Relaxed structures from a DFT study of interstitial F at the coincidence interface of Si-terminated CoSi2(111) with N-terminated WC-type TaN(0001)

They can include metastable forms and reference structures, such as a clean host or a free molecule. Learned potentials proposed many of the starting structures, and made any amorphous part.

A slab (Co35N48Si70Ta36), relaxed in r2SCAN with the first 45 atoms held:
189
Lattice="9.3964 3.255 0 -7.5171 6.51 0 0 0 36.38" pbc="T T F"
Ta 7.834 2.741 13.385
Ta 1.243 6.477 13.397
Ta -1.62 7.061 13.447
Ta -4.402 7.584 13.423
Ta 0.34 1.654 13.502
Ta 5.021 3.206 13.506
Ta 2.19 3.766 13.502
Ta -0.641 4.386 13.514
Ta -3.502 4.877 13.504
Ta 6.88 5.431 13.491
Ta 4.037 5.917 13.502
Ta 3.084 8.672 13.487
N -1.221 1.073 14.719
N 1.466 8.096 14.665
N -2.223 3.815 14.759
N 5.325 4.849 14.752
N -0.349 6.086 14.77
N -5.903 7.038 14.83
N 4.295 7.526 14.759
N -1.121 8.677 14.821
N 3.455 2.626 14.873
N 0.604 3.313 14.901
N 2.375 5.402 14.858
N -3.159 6.54 14.853
Si 0.085 7.573 15.648
Si -4.241 7.507 15.932
Si 1.646 4.193 16.083
Si -0.588 0.895 16.301
Si -2.207 4.074 16.448
Si 5.314 4.475 16.415
Si 3.679 7.435 16.369
Co -2.213 6.383 16.715
Co -6.064 6.495 16.767
Co 6.92 2.899 16.895
Co 3.489 3.047 16.857
Co 1.75 6.306 16.904
Co -0.223 3.015 17.001
Co 5.385 6.49 17.513
Si -0.274 5.268 17.642
Si -4.089 5.486 17.621
Si 1.522 8.485 17.634
Si -2.158 1.924 17.802
Si 5.203 1.877 17.822
Si 1.625 2.029 17.787
Si 3.479 5.184 17.825
N 1.542 0.548 6.513
N 6.242 2.172 6.504
N 3.427 2.716 6.516
N 0.609 3.262 6.521
N -2.211 3.803 6.525
N 8.124 4.349 6.513
N 5.307 4.887 6.523
N 2.492 5.427 6.514
N -0.333 5.969 6.508
N -3.156 6.51 6.512
N 4.364 7.598 6.52
N 1.545 8.142 6.5
Ta 3.112 1.078 7.578
Ta 0.295 1.626 7.587
Ta 7.812 2.709 7.565
Ta 4.995 3.249 7.584
Ta 2.177 3.792 7.588
Ta -0.644 4.336 7.591
Ta -3.465 4.875 7.593
Ta 6.874 5.423 7.594
Ta 4.058 5.961 7.593
Ta 1.237 6.503 7.567
Ta -1.587 7.045 7.571
Ta 3.113 8.674 7.578
N 1.546 0.539 9.144
N 6.243 2.166 9.133
N 3.429 2.708 9.148
N 8.127 4.347 9.145
N 2.493 5.413 9.145
N -0.334 5.957 9.137
N -3.154 6.499 9.143
N 1.551 8.132 9.128
N 0.609 3.253 9.155
N -2.212 3.794 9.158
N 5.308 4.878 9.156
N 4.368 7.585 9.152
Ta 7.815 2.714 10.536
Ta 1.236 6.502 10.54
Ta -1.587 7.046 10.549
Ta 3.113 1.078 10.553
Ta 0.297 1.63 10.57
Ta 4.996 3.251 10.568
Ta 2.177 3.79 10.571
Ta -0.647 4.336 10.576
Ta -3.468 4.873 10.576
Ta 6.873 5.427 10.578
Ta 4.056 5.958 10.578
Ta 3.114 8.674 10.558
N 1.54 0.534 12.001
N -1.255 1.105 11.991
N 6.249 2.165 11.976
N 3.439 2.707 12.006
N 0.612 3.267 12.024
N -2.214 3.808 12.03
N 5.311 4.867 12.024
N 2.49 5.401 11.996
N -0.342 5.971 11.979
N -3.158 6.495 11.992
N 4.35 7.582 12.02
N 1.55 8.13 11.952
Si 7.147 2.971 19.212
Si -5.998 6.289 19.154
Si -2.171 6.257 19.151
Si 1.559 6.274 19.194
Si -0.307 3.009 19.265
Si 3.431 3.014 19.251
Si 5.283 6.152 19.616
Co -4.085 5.137 19.866
Co 1.537 8.441 19.934
Co 1.575 1.895 20.026
Co 5.278 1.878 20.041
Co -0.331 5.193 19.951
Co 3.381 5.143 20.094
Co 7.215 5.129 20.059
Si -0.296 0.815 20.798
Si -2.177 4.096 20.788
Si 1.503 4.067 20.78
Si -4.098 7.288 20.792
Si -0.329 7.341 20.782
Si 3.388 7.365 20.793
Si 5.304 4.015 20.856
Si 1.551 1.896 22.327
Si 5.313 1.885 22.346
Si -4.086 5.153 22.266
Si -0.33 5.175 22.29
Si 1.546 8.428 22.286
Si 7.181 5.143 22.362
Si 3.422 5.157 22.375
Co -0.329 0.818 23.097
Co -2.205 4.077 23.075
Co 1.534 4.072 23.053
Co 5.296 4.06 23.133
Co -4.091 7.308 23.081
Co -0.311 7.332 23.087
Co 3.424 7.349 23.086
Si -2.201 6.243 23.837
Si 5.307 6.253 23.844
Si -0.341 2.988 23.861
Si 3.417 2.972 23.865
Si 7.189 2.985 23.86
Si -5.972 6.242 23.863
Si 1.554 6.248 23.86
Si 1.548 4.07 25.282
Si -0.346 0.826 25.386
Si -2.184 4.081 25.383
Si 5.3 4.054 25.416
Si -4.104 7.336 25.374
Si -0.316 7.328 25.388
Si 3.426 7.322 25.394
Co -2.237 6.277 26.136
Co 5.346 6.253 26.138
Co -0.272 3.01 26.199
Co 3.365 3.001 26.203
Co 7.194 2.983 26.165
Co -5.983 6.226 26.175
Co 1.55 6.17 26.199
Si 1.545 1.82 26.887
Si -2.197 1.909 26.931
Si 5.304 1.917 26.935
Si -4.089 5.147 26.924
Si -0.419 5.207 26.899
Si 3.52 5.197 26.898
Si 1.545 8.386 26.94
Co 1.544 3.998 27.728
Si 3.481 2.94 28.486
Si -0.379 2.96 28.493
Si 7.179 2.987 28.465
Si -2.209 6.24 28.451
Si 5.304 6.237 28.457
Si -5.977 6.322 28.496
Si 1.55 6.333 28.493
Co -2.192 1.932 29.247
Co -0.292 5.125 29.179
Co 3.392 5.091 29.177
Co -4.129 5.163 29.22
Co 1.574 8.453 29.244
Co 5.289 1.897 29.254
Si -2.248 4.121 29.846
Si 3.429 7.276 29.837
Si -0.397 0.785 29.902
Si 5.342 4.101 29.866
Si -4.025 7.26 29.885
Si -0.324 7.333 29.867
Si 1.544 4.344 30.172

A slab (Co35FN48Si70Ta36), relaxed in r2SCAN with the first 45 atoms held:
190
Lattice="9.3964 3.255 0 -7.5171 6.51 0 0 0 36.38" pbc="T T F"
Ta 7.834 2.741 13.385
Ta 1.243 6.477 13.397
Ta -1.62 7.061 13.447
Ta -4.402 7.584 13.423
Ta 0.34 1.654 13.502
Ta 5.021 3.206 13.506
Ta 2.19 3.766 13.502
Ta -0.641 4.386 13.514
Ta -3.502 4.877 13.504
Ta 6.88 5.431 13.491
Ta 4.037 5.917 13.502
Ta 3.084 8.672 13.487
N -1.221 1.073 14.719
N 1.466 8.096 14.665
N -2.223 3.815 14.759
N 5.325 4.849 14.752
N -0.349 6.086 14.77
N -5.903 7.038 14.83
N 4.295 7.526 14.759
N -1.121 8.677 14.821
N 3.455 2.626 14.873
N 0.604 3.313 14.901
N 2.375 5.402 14.858
N -3.159 6.54 14.853
Si 0.085 7.573 15.648
Si -4.241 7.507 15.932
Si 1.646 4.193 16.083
Si -0.588 0.895 16.301
Si -2.207 4.074 16.448
Si 5.314 4.475 16.415
Si 3.679 7.435 16.369
Co -2.213 6.383 16.715
Co -6.064 6.495 16.767
Co 6.92 2.899 16.895
Co 3.489 3.047 16.857
Co 1.75 6.306 16.904
Co -0.223 3.015 17.001
Co 5.385 6.49 17.513
Si -0.274 5.268 17.642
Si -4.089 5.486 17.621
Si 1.522 8.485 17.634
Si -2.158 1.924 17.802
Si 5.203 1.877 17.822
Si 1.625 2.029 17.787
Si 3.479 5.184 17.825
N 1.542 0.548 6.513
N 6.242 2.172 6.504
N 3.427 2.716 6.516
N 0.609 3.262 6.521
N -2.211 3.803 6.524
N 8.124 4.349 6.513
N 5.307 4.886 6.523
N 2.492 5.427 6.514
N -0.333 5.969 6.507
N -3.156 6.51 6.512
N 4.364 7.598 6.52
N 1.545 8.142 6.5
Ta 3.112 1.078 7.578
Ta 0.295 1.626 7.587
Ta 7.812 2.709 7.565
Ta 4.995 3.249 7.584
Ta 2.177 3.792 7.588
Ta -0.644 4.336 7.591
Ta -3.465 4.875 7.593
Ta 6.874 5.423 7.594
Ta 4.058 5.961 7.593
Ta 1.237 6.503 7.567
Ta -1.587 7.045 7.571
Ta 3.113 8.674 7.578
N 1.546 0.539 9.144
N 6.243 2.166 9.133
N 3.429 2.708 9.148
N 8.127 4.347 9.145
N 2.493 5.413 9.145
N -0.334 5.957 9.137
N -3.154 6.499 9.143
N 1.551 8.132 9.128
N 0.609 3.253 9.155
N -2.212 3.794 9.158
N 5.308 4.878 9.156
N 4.368 7.585 9.152
Ta 7.815 2.714 10.536
Ta 1.236 6.502 10.54
Ta -1.587 7.046 10.549
Ta 3.113 1.078 10.553
Ta 0.297 1.63 10.57
Ta 4.996 3.251 10.568
Ta 2.177 3.79 10.571
Ta -0.647 4.336 10.576
Ta -3.468 4.873 10.576
Ta 6.873 5.427 10.578
Ta 4.056 5.958 10.578
Ta 3.114 8.673 10.558
N 1.54 0.534 12.001
N -1.255 1.105 11.991
N 6.249 2.165 11.977
N 3.439 2.707 12.006
N 0.612 3.267 12.024
N -2.214 3.808 12.03
N 5.311 4.867 12.024
N 2.49 5.401 11.996
N -0.342 5.971 11.979
N -3.158 6.495 11.992
N 4.35 7.582 12.02
N 1.55 8.13 11.952
Si -2.168 6.251 19.149
Si 3.427 3.01 19.248
Si 7.143 2.968 19.209
Si -6 6.288 19.151
Si 1.558 6.271 19.192
Si -0.305 3.006 19.266
Si 5.276 6.147 19.615
Co -4.084 5.131 19.862
Co 1.534 8.439 19.931
Co 1.573 1.894 20.032
Co 5.276 1.871 20.041
Co -0.324 5.186 19.958
Co 3.375 5.134 20.092
Co 7.211 5.125 20.058
Si -0.299 0.811 20.797
Si -2.176 4.09 20.785
Si 1.506 4.061 20.817
Si -4.099 7.283 20.79
Si -0.328 7.337 20.779
Si 3.384 7.358 20.789
Si 5.299 4.009 20.852
Si 1.548 1.893 22.336
Si 5.3 1.881 22.346
Si -4.094 5.144 22.255
Si -0.335 5.162 22.301
Si 1.542 8.415 22.282
Si 3.408 5.144 22.372
Si 7.181 5.14 22.36
Co -0.332 0.804 23.091
Co -2.221 4.071 23.071
Co 1.525 4.064 23.11
Co 5.294 4.058 23.124
Co -4.097 7.29 23.079
Co -0.32 7.324 23.078
Co 3.424 7.336 23.074
Si -0.35 2.977 23.85
Si 3.409 2.958 23.846
Si 7.184 2.974 23.848
Si -2.205 6.232 23.83
Si 1.548 6.241 23.847
Si 5.298 6.241 23.843
Si -5.979 6.232 23.85
Si -0.339 0.804 25.394
Si -2.212 4.058 25.383
Si 1.539 4.053 25.404
Si 5.296 4.053 25.412
Si -4.092 7.307 25.384
Si -0.329 7.317 25.383
Si 3.422 7.317 25.379
Co 3.415 2.959 26.148
Co 7.179 2.973 26.149
Co -2.203 6.229 26.133
Co -0.339 2.97 26.157
Co -5.974 6.231 26.156
Co 1.546 6.227 26.153
Co 5.303 6.229 26.154
Si 1.54 1.883 26.938
Si 5.303 1.883 26.923
Si -4.091 5.143 26.888
Si -0.332 5.139 26.927
Si 3.423 5.139 26.898
Si 7.181 5.139 26.928
Si 1.549 8.393 26.903
Si 3.42 2.953 28.442
Si 7.169 2.976 28.444
Si -2.202 6.232 28.433
Si -0.336 2.969 28.458
Si -5.978 6.222 28.475
Si 1.548 6.224 28.473
Si 5.297 6.228 28.479
Co -4.084 5.149 29.148
Co 1.54 1.883 29.227
Co 5.302 1.881 29.211
Co -0.337 5.139 29.216
Co 3.426 5.124 29.16
Co 7.181 5.138 29.216
Co 1.532 8.396 29.163
Si -2.22 4.061 29.841
Si -4.088 7.306 29.848
Si -0.342 0.79 29.854
Si 5.298 4.047 29.85
Si 1.551 4.057 29.851
Si -0.337 7.314 29.851
Si 3.425 7.309 29.926
F 3.437 7.311 31.533

A slab (Co35FN48Si70Ta36), relaxed in r2SCAN with the first 45 atoms held:
190
Lattice="9.3964 3.255 0 -7.5171 6.51 0 0 0 36.38" pbc="T T F"
Ta 7.834 2.741 13.385
Ta 1.243 6.477 13.397
Ta -1.62 7.061 13.447
Ta -4.402 7.584 13.423
Ta 0.34 1.654 13.502
Ta 5.021 3.206 13.506
Ta 2.19 3.766 13.502
Ta -0.641 4.386 13.514
Ta -3.502 4.877 13.504
Ta 6.88 5.431 13.491
Ta 4.037 5.917 13.502
Ta 3.084 8.672 13.487
N -1.221 1.073 14.719
N 1.466 8.096 14.665
N -2.223 3.815 14.759
N 5.325 4.849 14.752
N -0.349 6.086 14.77
N -5.903 7.038 14.83
N 4.295 7.526 14.759
N -1.121 8.677 14.821
N 3.455 2.626 14.873
N 0.604 3.313 14.901
N 2.375 5.402 14.858
N -3.159 6.54 14.853
Si 0.085 7.573 15.648
Si -4.241 7.507 15.932
Si 1.646 4.193 16.083
Si -0.588 0.895 16.301
Si -2.207 4.074 16.448
Si 5.314 4.475 16.415
Si 3.679 7.435 16.369
Co -2.213 6.383 16.715
Co -6.064 6.495 16.767
Co 6.92 2.899 16.895
Co 3.489 3.047 16.857
Co 1.75 6.306 16.904
Co -0.223 3.015 17.001
Co 5.385 6.49 17.513
Si -0.274 5.268 17.642
Si -4.089 5.486 17.621
Si 1.522 8.485 17.634
Si -2.158 1.924 17.802
Si 5.203 1.877 17.822
Si 1.625 2.029 17.787
Si 3.479 5.184 17.825
F 7.807 2.731 3.677
Ta 7.81 2.708 5.546
N 1.586 8.095 6.346
N -1.265 1.116 6.38
N -1.317 8.653 6.356
N 1.48 0.513 6.526
N 5.361 4.829 6.537
N -0.319 6.02 6.522
N 3.464 2.707 6.566
N 0.6 3.211 6.572
N -2.211 3.751 6.575
N 2.468 5.441 6.564
N -3.12 6.513 6.563
N 4.337 7.603 6.57
Ta 0.231 1.613 7.63
Ta 5.034 3.197 7.621
Ta 2.178 3.791 7.607
Ta -0.632 4.394 7.594
Ta -3.465 4.872 7.61
Ta 6.928 5.388 7.638
Ta 4.105 5.916 7.598
Ta 1.258 6.562 7.605
Ta -1.585 7.106 7.612
Ta -4.466 7.564 7.583
Ta 3.055 8.641 7.613
N 1.54 0.538 9.14
N -0.334 5.962 9.135
N 1.62 8.07 9.15
N -1.251 1.183 9.178
N 6.155 2.134 9.158
N 3.416 2.707 9.166
N 0.614 3.265 9.173
N -2.213 3.806 9.176
N 5.314 4.873 9.153
N 2.501 5.402 9.163
N -3.165 6.49 9.161
N 4.379 7.578 9.17
Ta 7.815 2.711 10.429
Ta 1.244 6.5 10.547
Ta 0.293 1.636 10.58
Ta 4.992 3.243 10.575
Ta 2.178 3.789 10.583
Ta -0.646 4.341 10.587
Ta -3.469 4.871 10.588
Ta 6.88 5.431 10.588
Ta 4.061 5.952 10.588
Ta -1.595 7.048 10.557
Ta -4.41 7.585 10.564
Ta 3.115 8.664 10.565
N 1.542 8.136 11.939
N 1.537 0.532 12.011
N -1.256 1.097 11.982
N 3.439 2.704 12.013
N 0.61 3.269 12.033
N -2.212 3.809 12.038
N 5.313 4.864 12.035
N 2.493 5.401 12.003
N -0.341 5.973 11.988
N -3.159 6.495 11.999
N 4.348 7.578 12.027
N -1.259 8.677 11.964
Si -2.168 6.25 19.149
Si 3.427 3.009 19.248
Si 7.142 2.966 19.21
Si -6 6.286 19.151
Si 1.558 6.268 19.192
Si -0.305 3.003 19.265
Si 5.275 6.143 19.614
Co -4.085 5.127 19.862
Co 1.533 8.436 19.932
Co 1.573 1.891 20.031
Co 5.275 1.869 20.04
Co -0.325 5.184 19.956
Co 3.374 5.132 20.095
Co 7.21 5.123 20.057
Si -0.3 0.809 20.794
Si -2.176 4.088 20.782
Si 1.505 4.057 20.815
Si -4.1 7.28 20.789
Si -0.33 7.333 20.777
Si 3.384 7.357 20.782
Si 5.299 4.005 20.851
Si 1.547 1.888 22.336
Si 5.3 1.877 22.346
Si -4.093 5.141 22.258
Si -0.334 5.158 22.299
Si 1.54 8.41 22.286
Si 3.41 5.137 22.377
Si 7.18 5.137 22.36
Co -0.336 0.8 23.085
Co -2.219 4.069 23.065
Co 1.526 4.058 23.105
Co 5.295 4.051 23.122
Co -4.096 7.287 23.076
Co -0.323 7.319 23.074
Co 3.424 7.331 23.067
Si -0.35 2.972 23.846
Si -5.98 6.229 23.845
Si -2.207 6.229 23.834
Si 1.547 6.236 23.844
Si 5.3 6.237 23.838
Si 3.409 2.953 23.851
Si 7.184 2.968 23.853
Si -0.338 0.798 25.391
Si 5.301 4.048 25.413
Si -2.215 4.054 25.38
Si 1.541 4.051 25.402
Si -4.094 7.307 25.385
Si -0.332 7.309 25.383
Si 3.422 7.312 25.381
Co -0.339 2.966 26.146
Co -5.974 6.224 26.145
Co -2.211 6.223 26.137
Co 1.545 6.224 26.144
Co 5.302 6.224 26.143
Co 3.418 2.962 26.152
Co 7.184 2.963 26.153
Si 1.541 1.879 26.937
Si 5.303 1.878 26.934
Si -4.092 5.137 26.92
Si -0.334 5.135 26.928
Si 3.423 5.135 26.93
Si 7.182 5.135 26.928
Si 1.548 8.389 26.934
Si -0.337 2.966 28.449
Si -5.975 6.222 28.449
Si -2.214 6.221 28.443
Si 1.545 6.22 28.447
Si 5.301 6.221 28.449
Si 3.421 2.964 28.452
Si 7.182 2.964 28.453
Co 1.541 1.879 29.224
Co 5.303 1.877 29.221
Co -4.093 5.136 29.206
Co -0.335 5.136 29.215
Co 3.424 5.134 29.216
Co 7.18 5.135 29.214
Co 1.545 8.388 29.22
Si -0.338 0.794 29.875
Si 5.302 4.047 29.872
Si -2.214 4.051 29.864
Si 1.544 4.05 29.873
Si -4.095 7.304 29.872
Si -0.335 7.304 29.874
Si 3.425 7.304 29.867

A slab (Co35N48Si70Ta36), relaxed in r2SCAN with the first 45 atoms held:
189
Lattice="9.3964 3.255 0 -7.5171 6.51 0 0 0 36.38" pbc="T T F"
Ta 7.834 2.741 13.385
Ta 1.243 6.477 13.397
Ta -1.62 7.061 13.447
Ta -4.402 7.584 13.423
Ta 0.34 1.654 13.502
Ta 5.021 3.206 13.506
Ta 2.19 3.766 13.502
Ta -0.641 4.386 13.514
Ta -3.502 4.877 13.504
Ta 6.88 5.431 13.491
Ta 4.037 5.917 13.502
Ta 3.084 8.672 13.487
N -1.221 1.073 14.719
N 1.466 8.096 14.665
N -2.223 3.815 14.759
N 5.325 4.849 14.752
N -0.349 6.086 14.77
N -5.903 7.038 14.83
N 4.295 7.526 14.759
N -1.121 8.677 14.821
N 3.455 2.626 14.873
N 0.604 3.313 14.901
N 2.375 5.402 14.858
N -3.159 6.54 14.853
Si 0.085 7.573 15.648
Si -4.241 7.507 15.932
Si 1.646 4.193 16.083
Si -0.588 0.895 16.301
Si -2.207 4.074 16.448
Si 5.314 4.475 16.415
Si 3.679 7.435 16.369
Co -2.213 6.383 16.715
Co -6.064 6.495 16.767
Co 6.92 2.899 16.895
Co 3.489 3.047 16.857
Co 1.75 6.306 16.904
Co -0.223 3.015 17.001
Co 5.385 6.49 17.513
Si -0.274 5.268 17.642
Si -4.089 5.486 17.621
Si 1.522 8.485 17.634
Si -2.158 1.924 17.802
Si 5.203 1.877 17.822
Si 1.625 2.029 17.787
Si 3.479 5.184 17.825
Ta 7.811 2.708 5.598
N -1.265 1.113 6.341
N 1.582 8.099 6.309
N -1.313 8.655 6.317
N 1.448 0.502 6.518
N 5.388 4.807 6.529
N -0.313 6.056 6.514
N 3.472 2.693 6.562
N 0.583 3.212 6.569
N -2.196 3.746 6.572
N 2.477 5.457 6.56
N -3.123 6.531 6.559
N 4.323 7.593 6.566
Ta 0.244 1.626 7.639
Ta -2.475 2.149 7.646
Ta 5.018 3.202 7.63
Ta 2.179 3.792 7.609
Ta -0.628 4.418 7.593
Ta -3.466 4.873 7.613
Ta 4.123 5.901 7.598
Ta 1.263 6.544 7.614
Ta -1.596 7.093 7.621
Ta -4.489 7.557 7.583
Ta 3.073 8.639 7.621
N 1.544 0.54 9.144
N 6.156 2.135 9.149
N -0.335 5.958 9.139
N 1.619 8.072 9.141
N -1.252 1.182 9.169
N 3.414 2.711 9.166
N 0.619 3.264 9.172
N -2.217 3.808 9.176
N 5.31 4.877 9.157
N 2.498 5.399 9.163
N -3.164 6.487 9.161
N 4.381 7.581 9.17
Ta 7.815 2.712 10.427
Ta 1.244 6.501 10.546
Ta 0.293 1.636 10.579
Ta 4.992 3.243 10.575
Ta 2.178 3.789 10.585
Ta -0.647 4.34 10.587
Ta -3.469 4.872 10.59
Ta 6.88 5.431 10.587
Ta 4.06 5.954 10.588
Ta -1.595 7.049 10.557
Ta -4.409 7.585 10.564
Ta 3.115 8.665 10.564
N 1.541 8.137 11.939
N 1.537 0.533 12.011
N -1.257 1.096 11.981
N 6.259 2.167 11.964
N 3.44 2.705 12.014
N 0.61 3.268 12.033
N -2.212 3.809 12.038
N 5.313 4.865 12.034
N 2.492 5.402 12.004
N -0.341 5.973 11.988
N -3.159 6.496 12
N 4.347 7.579 12.027
Si -2.169 6.253 19.149
Si 3.427 3.013 19.248
Si 7.142 2.97 19.21
Si -6 6.291 19.151
Si 1.558 6.272 19.192
Si -0.306 3.009 19.265
Si 5.274 6.149 19.615
Co -4.086 5.133 19.863
Co 1.533 8.441 19.932
Co 1.572 1.897 20.031
Co 5.275 1.874 20.04
Co -0.325 5.189 19.956
Co 3.374 5.137 20.095
Co 7.209 5.129 20.056
Si -0.301 0.815 20.793
Si -2.177 4.094 20.781
Si 1.504 4.063 20.814
Si -4.101 7.287 20.789
Si -0.33 7.339 20.777
Si 3.383 7.363 20.782
Si 5.298 4.011 20.85
Si 1.546 1.897 22.335
Si 5.298 1.886 22.345
Si -4.094 5.15 22.258
Si -0.335 5.167 22.299
Si 1.539 8.419 22.286
Si 3.409 5.147 22.377
Si 7.179 5.146 22.359
Co -0.337 0.809 23.084
Co -2.22 4.078 23.065
Co 1.525 4.067 23.104
Co 5.294 4.061 23.121
Co -4.098 7.296 23.076
Co -0.324 7.329 23.073
Co 3.423 7.341 23.067
Si -0.351 2.982 23.846
Si -5.981 6.238 23.844
Si -2.208 6.238 23.834
Si 1.546 6.245 23.843
Si 5.298 6.246 23.837
Si 3.408 2.963 23.851
Si 7.182 2.978 23.852
Si -0.339 0.809 25.39
Si -2.216 4.065 25.38
Si 1.54 4.063 25.401
Si 5.3 4.06 25.412
Si -4.095 7.318 25.385
Si -0.333 7.32 25.383
Si 3.421 7.324 25.381
Co -0.34 2.978 26.146
Co -5.975 6.236 26.144
Co -2.213 6.235 26.136
Co 1.544 6.236 26.143
Co 5.301 6.236 26.142
Co 3.417 2.974 26.151
Co 7.183 2.974 26.152
Si 1.54 1.891 26.937
Si 5.302 1.89 26.933
Si -4.093 5.149 26.919
Si -0.335 5.147 26.928
Si 3.422 5.147 26.929
Si 7.18 5.146 26.928
Si 1.547 8.401 26.933
Si -0.338 2.979 28.449
Si -5.976 6.235 28.448
Si -2.216 6.234 28.442
Si 1.544 6.233 28.447
Si 5.3 6.234 28.449
Si 3.419 2.977 28.451
Si 7.181 2.977 28.453
Co 1.54 1.892 29.223
Co 5.301 1.89 29.22
Co -4.095 5.149 29.205
Co -0.336 5.149 29.214
Co 3.423 5.147 29.216
Co 7.178 5.148 29.214
Co 1.544 8.401 29.219
Si -0.34 0.807 29.875
Si -2.216 4.064 29.863
Si 1.542 4.063 29.872
Si 5.301 4.06 29.871
Si -4.096 7.317 29.871
Si -0.336 7.317 29.873
Si 3.424 7.317 29.867
